Relaxed structures: P-6m2 LiPd(0001) on P63/mmc CuS(0001)

13 cells of LiPd(0001) on 7 of CuS(0001), with [25-70] along [5-4-10]; the film is strained by −0.2% and −0.2% in the plane and +0.1% along its normal. The learned potential PET-MAD placed the film on the substrate, for up to three pairs of terminations. DFT then relaxed up to 6 Å on each side of the interface, with the rest of the substrate held and the rest of the film rigid, and the same atoms of each slab alone.

The interface (42 Cu, 39 Li, 39 Pd and 42 S atoms), relaxed in r2SCAN+rVV10:
162
Lattice="-1.8775 9.7557 0 -7.5099 -6.5038 0 0 0 40.32" pbc="T T F"
Cu -7.516 -4.341 7.107
S -7.516 -2.173 7.122
S -3.761 -2.173 7.122
Cu -5.638 -1.089 7.107
Cu -1.883 -1.089 7.107
S -5.638 1.079 7.122
S -1.883 1.079 7.122
Cu -7.516 2.163 7.107
Cu -3.761 2.163 7.107
S -7.516 4.331 7.122
S -3.761 4.331 7.122
Cu -5.638 5.415 7.107
Cu -1.883 5.415 7.107
S -1.883 7.582 7.122
Cu -7.507 -2.171 9.397
Cu -3.752 -2.171 9.397
Cu -5.629 1.081 9.397
Cu -1.874 1.081 9.397
Cu -7.507 4.333 9.397
Cu -3.752 4.333 9.397
Cu -1.874 7.585 9.397
S -5.631 -3.256 10.138
S -7.508 -0.004 10.138
S -3.753 -0.004 10.138
S -9.386 3.248 10.138
S -5.631 3.248 10.138
S -1.876 3.248 10.138
S -3.753 6.5 10.138
S -5.632 -3.252 12.235
S -7.51 0 12.235
S -3.755 0 12.235
S 0 0 12.235
S -5.632 3.252 12.235
S -1.877 3.252 12.235
S -3.755 6.504 12.235
Cu -7.51 -4.336 12.93
Cu -5.632 -1.084 12.93
Cu -1.877 -1.084 12.93
Cu -7.51 2.168 12.93
Cu -3.755 2.168 12.93
Cu -5.632 5.42 12.93
Cu -1.877 5.42 12.93
S -7.51 -4.336 15.253
Cu -7.51 -2.168 15.253
Cu -3.755 -2.168 15.253
S -5.632 -1.084 15.253
S -1.877 -1.084 15.253
Cu -5.632 1.084 15.253
Cu -1.877 1.084 15.253
S -7.51 2.168 15.253
S -3.755 2.168 15.253
Cu -7.51 4.336 15.253
Cu -3.755 4.336 15.253
S -5.632 5.42 15.253
S -1.877 5.42 15.253
Cu -1.877 7.588 15.253
Cu -7.445 -4.396 17.646
Cu -5.742 -1.074 17.638
Cu -5.608 5.526 17.645
Cu -1.903 -1.163 17.736
Cu -3.762 2.185 17.687
Cu -7.606 2.257 17.687
Cu -1.775 5.468 17.684
S -5.624 -3.22 18.331
S -3.793 -0.014 18.268
S -5.653 3.313 18.267
S -1.838 3.255 18.258
S -0.093 0.006 18.448
S -7.48 0.118 18.43
S -3.687 6.435 18.412
Li -5.365 1.208 19.898
Li -3.795 4.076 19.902
Li -2.118 1.293 19.976
Cu -3.626 -1.042 20.219
Cu -6.583 3.735 20.226
Cu -1 3.911 20.191
Cu -5.674 -3.215 20.561
Cu -7.574 -0.04 20.649
Cu -3.814 6.637 20.618
Cu -9.333 3.282 20.683
S -7.571 -4.256 21.443
S -5.552 -1.013 21.507
S -3.814 2.21 21.546
S -5.665 5.406 21.503
S -1.843 -1.077 21.617
S -7.519 2.208 21.621
S -1.86 5.444 21.64
Li -1.894 3.181 22.524
Li -3.586 0.068 22.573
Li -5.641 3.306 22.595
Li -1.88 7.689 22.743
Li -5.982 -5.161 22.804
Li -4.139 -2.475 22.838
Li -7.118 -2.223 22.766
Li -6.394 0.657 23.013
Li -3.766 5.388 23.021
Li -3.746 2.204 23.688
Pd -5.63 -3.225 25.123
Pd -0.577 2.071 25.114
Pd -3.15 -1.965 25.179
Pd -7.937 -1.681 25.18
Pd -5.452 -0.488 25.153
Pd -7.818 1.037 25.205
Pd -7.657 3.773 25.212
Pd -5.227 5.028 25.156
Pd -2.735 6.325 25.218
Pd -2.588 9.065 25.169
Pd -2.985 0.741 25.326
Pd -5.412 2.272 25.305
Pd -2.853 3.622 25.295
Li -6.491 -4.538 27.191
Li -4.034 -3.278 27.197
Li -6.347 -1.803 27.196
Li -8.668 -0.308 27.242
Li -1.363 0.73 27.24
Li -6.217 0.899 27.247
Li -8.515 2.443 27.233
Li -1.25 3.439 27.231
Li -3.643 5.008 27.249
Li -3.447 7.757 27.222
Li -3.911 -0.555 27.254
Li -3.739 2.216 27.261
Li -6.062 3.741 27.259
Pd -5.633 -3.207 29.308
Pd -3.178 -1.956 29.308
Pd -7.944 -1.706 29.308
Pd -5.489 -0.455 29.308
Pd -3.034 0.796 29.308
Pd -7.8 1.046 29.308
Pd -0.579 2.046 29.308
Pd -5.344 2.296 29.308
Pd -2.889 3.547 29.308
Pd -7.655 3.797 29.308
Pd -5.2 5.048 29.308
Pd -2.745 6.299 29.308
Pd -2.6 9.05 29.308
Li -6.497 -4.548 31.395
Li -4.042 -3.298 31.395
Li -6.353 -1.797 31.395
Li -3.898 -0.546 31.395
Li -8.663 -0.296 31.395
Li -1.442 0.705 31.395
Li -6.208 0.955 31.395
Li -3.753 2.206 31.395
Li -8.519 2.456 31.395
Li -1.298 3.456 31.395
Li -6.064 3.706 31.395
Li -3.609 4.957 31.395
Li -3.464 7.709 31.395
Pd -5.634 -3.211 33.374
Pd -3.179 -1.96 33.374
Pd -7.944 -1.71 33.374
Pd -5.489 -0.46 33.374
Pd -3.034 0.791 33.374
Pd -7.8 1.041 33.374
Pd -0.579 2.042 33.374
Pd -5.345 2.292 33.374
Pd -2.89 3.543 33.374
Pd -7.656 3.793 33.374
Pd -5.2 5.044 33.374
Pd -2.745 6.294 33.374
Pd -2.601 9.046 33.374

The strained slab of P-6m2 LiPd(0001) alone (39 Li and 39 Pd atoms), relaxed in r2SCAN+rVV10:
78
Lattice="-1.8775 9.7557 0 -7.5099 -6.5038 0 0 0 24" pbc="T T F"
Li -6.459 -4.612 6.887
Li -4.003 -3.361 6.887
Li -6.314 -1.86 6.887
Li -3.858 -0.609 6.886
Li -8.624 -0.36 6.887
Li -1.403 0.641 6.888
Li -6.169 0.892 6.886
Li -3.714 2.142 6.887
Li -8.48 2.392 6.887
Li -1.259 3.393 6.888
Li -6.025 3.643 6.887
Li -3.57 4.894 6.887
Li -3.425 7.645 6.887
Pd -5.607 -3.279 8.835
Pd -3.152 -2.028 8.835
Pd -7.918 -1.778 8.835
Pd -5.463 -0.527 8.834
Pd -3.008 0.723 8.835
Pd -7.774 0.974 8.835
Pd -0.553 1.974 8.836
Pd -5.319 2.224 8.835
Pd -2.864 3.475 8.835
Pd -7.629 3.725 8.835
Pd -5.174 4.976 8.835
Pd -2.719 6.227 8.835
Pd -2.575 8.978 8.835
Li -6.456 -4.61 10.926
Li -4.001 -3.359 10.926
Li -6.312 -1.858 10.926
Li -3.857 -0.607 10.926
Li -8.623 -0.357 10.926
Li -1.402 0.644 10.926
Li -6.168 0.893 10.926
Li -3.713 2.144 10.926
Li -8.479 2.394 10.926
Li -1.257 3.395 10.926
Li -6.023 3.645 10.926
Li -3.568 4.896 10.926
Li -3.424 7.648 10.926
Pd -5.598 -3.276 12.961
Pd -3.143 -2.026 12.961
Pd -7.909 -1.776 12.961
Pd -5.454 -0.525 12.961
Pd -2.998 0.726 12.961
Pd -7.764 0.976 12.961
Pd -0.543 1.977 12.961
Pd -5.309 2.227 12.961
Pd -2.854 3.478 12.961
Pd -7.62 3.728 12.961
Pd -5.165 4.978 12.961
Pd -2.71 6.229 12.961
Pd -2.565 8.981 12.961
Li -6.462 -4.618 15.049
Li -4.007 -3.367 15.049
Li -6.317 -1.867 15.049
Li -3.862 -0.616 15.049
Li -8.628 -0.366 15.049
Li -1.407 0.635 15.049
Li -6.173 0.885 15.049
Li -3.718 2.136 15.049
Li -8.484 2.386 15.049
Li -1.263 3.387 15.049
Li -6.029 3.637 15.049
Li -3.573 4.888 15.049
Li -3.429 7.639 15.049
Pd -5.598 -3.281 17.028
Pd -3.143 -2.03 17.028
Pd -7.909 -1.78 17.028
Pd -5.454 -0.529 17.028
Pd -2.999 0.722 17.028
Pd -7.765 0.972 17.028
Pd -0.544 1.972 17.028
Pd -5.309 2.222 17.028
Pd -2.854 3.473 17.028
Pd -7.62 3.723 17.028
Pd -5.165 4.974 17.028
Pd -2.71 6.225 17.028
Pd -2.565 8.976 17.028

The interface (42 Cu, 39 Li, 39 Pd and 42 S atoms), relaxed in r2SCAN+rVV10:
162
Lattice="-1.8775 9.7557 0 -7.5099 -6.5038 0 0 0 40.32" pbc="T T F"
Cu -7.535 -4.348 7.41
Cu -5.657 -1.096 7.41
Cu -1.903 -1.096 7.41
Cu -7.535 2.156 7.41
Cu -3.78 2.156 7.41
Cu -5.657 5.407 7.41
Cu -1.903 5.407 7.41
S -5.656 -3.265 7.608
S -7.534 -0.014 7.608
S -3.779 -0.014 7.608
S -0.024 -0.013 7.608
S -5.656 3.238 7.608
S -1.901 3.238 7.608
S -3.779 6.49 7.608
S -5.655 -3.251 9.795
S -7.533 0.001 9.795
S -3.778 0.001 9.795
S -0.023 0.001 9.795
S -5.655 3.253 9.795
S -1.9 3.253 9.795
S -3.778 6.505 9.795
Cu -7.534 -2.167 10.482
Cu -3.779 -2.167 10.482
Cu -5.657 1.084 10.482
Cu -1.902 1.084 10.482
Cu -7.534 4.336 10.482
Cu -3.779 4.336 10.482
Cu -1.902 7.588 10.482
Cu -7.51 -4.336 12.79
S -7.51 -2.168 12.79
S -3.755 -2.168 12.79
Cu -5.632 -1.084 12.79
Cu -1.877 -1.084 12.79
S -5.632 1.084 12.79
S -1.877 1.084 12.79
Cu -7.51 2.168 12.79
Cu -3.755 2.168 12.79
S -7.51 4.336 12.79
S -3.755 4.336 12.79
Cu -5.632 5.42 12.79
Cu -1.877 5.42 12.79
S -1.877 7.588 12.79
Cu -7.51 -2.168 15.113
Cu -3.755 -2.168 15.113
Cu -5.632 1.084 15.113
Cu -1.877 1.084 15.113
Cu -7.51 4.336 15.113
Cu -3.755 4.336 15.113
Cu -1.877 7.588 15.113
S -5.632 -3.252 15.808
S -7.51 0 15.808
S -3.755 0 15.808
S 0 0 15.808
S -5.632 3.252 15.808
S -1.877 3.252 15.808
S -3.755 6.504 15.808
S -5.633 -3.256 17.909
S -7.518 0.004 17.917
S -3.762 0.007 17.922
S -1.89 3.247 17.921
S -5.632 3.251 17.924
S -3.76 6.513 17.919
S -1.891 9.735 17.918
Cu -7.529 -4.366 18.596
Cu -5.633 -1.076 18.607
Cu -1.901 -1.082 18.645
Cu -7.516 2.162 18.632
Cu -5.619 5.426 18.62
Cu -1.904 5.434 18.612
Cu -3.768 2.17 18.653
Cu -7.576 -2.216 20.009
Cu -7.456 4.352 20.09
Cu -3.828 -2.05 20.375
Cu -5.655 1.045 20.603
Cu -1.712 1.145 20.565
Cu -3.849 4.343 20.581
Cu -1.865 7.53 20.58
S -7.35 -4.274 20.98
S -5.793 -1.138 20.96
S -1.897 -1.061 20.98
S -3.717 2.128 20.978
S -7.519 2.255 20.979
S -1.86 5.324 20.968
S -5.686 5.512 20.981
Li -5.484 -3.197 22.363
Li -7.672 -1.823 22.582
Li -2.599 3.494 22.646
Li -7.409 3.953 22.646
Li -2.846 0.637 22.73
Li -2.221 9.068 22.682
Li -2.982 -2.099 22.802
Li -7.555 0.859 22.779
Li -5.229 2.311 22.778
Li -2.552 6.286 22.896
Li -5.227 -0.461 22.997
Li -4.929 4.963 23.015
Li -0.441 1.969 23.073
Pd -6.253 -4.585 24.823
Pd -6.144 -1.866 24.801
Pd -8.423 -0.347 24.825
Pd -3.524 2.163 24.803
Pd -8.289 2.421 24.793
Pd -1.089 3.442 24.844
Pd -5.719 6.425 24.843
Pd -3.234 7.674 24.836
Pd -3.663 -0.601 24.862
Pd -1.234 0.631 24.868
Pd -5.988 0.924 24.86
Pd -5.859 3.65 24.856
Pd -3.371 4.904 24.871
Li -7.874 -4.505 26.892
Li -5.428 -3.252 26.901
Li -2.955 -2.023 26.909
Li -7.725 -1.746 26.903
Li -5.29 -0.522 26.896
Li -2.835 0.76 26.908
Li -7.601 1.008 26.894
Li -5.112 2.246 26.906
Li -2.685 3.476 26.907
Li -7.464 3.746 26.899
Li -4.994 5.008 26.904
Li -2.529 6.253 26.901
Li -2.376 8.995 26.902
Pd -6.283 -4.591 28.938
Pd -6.139 -1.84 28.938
Pd -3.683 -0.589 28.938
Pd -8.449 -0.339 28.938
Pd -1.228 0.662 28.938
Pd -5.994 0.912 28.938
Pd -3.539 2.163 28.938
Pd -8.305 2.413 28.938
Pd -1.084 3.413 28.938
Pd -5.85 3.663 28.938
Pd -3.395 4.914 28.938
Pd -5.705 6.415 28.938
Pd -3.25 7.666 28.938
Li -7.877 -4.514 31.026
Li -5.422 -3.263 31.026
Li -2.967 -2.013 31.026
Li -7.732 -1.763 31.026
Li -5.277 -0.512 31.026
Li -2.822 0.739 31.026
Li -7.588 0.989 31.026
Li -5.133 2.24 31.026
Li -2.678 3.491 31.026
Li -7.444 3.741 31.026
Li -4.989 4.992 31.026
Li -2.533 6.242 31.026
Li -2.389 8.994 31.026
Pd -6.287 -4.593 33.004
Pd -6.143 -1.842 33.004
Pd -3.687 -0.591 33.004
Pd -8.453 -0.341 33.004
Pd -1.232 0.66 33.004
Pd -5.998 0.91 33.004
Pd -3.543 2.161 33.004
Pd -8.309 2.411 33.004
Pd -1.088 3.411 33.004
Pd -5.854 3.662 33.004
Pd -3.399 4.912 33.004
Pd -5.709 6.413 33.004
Pd -3.254 7.664 33.004
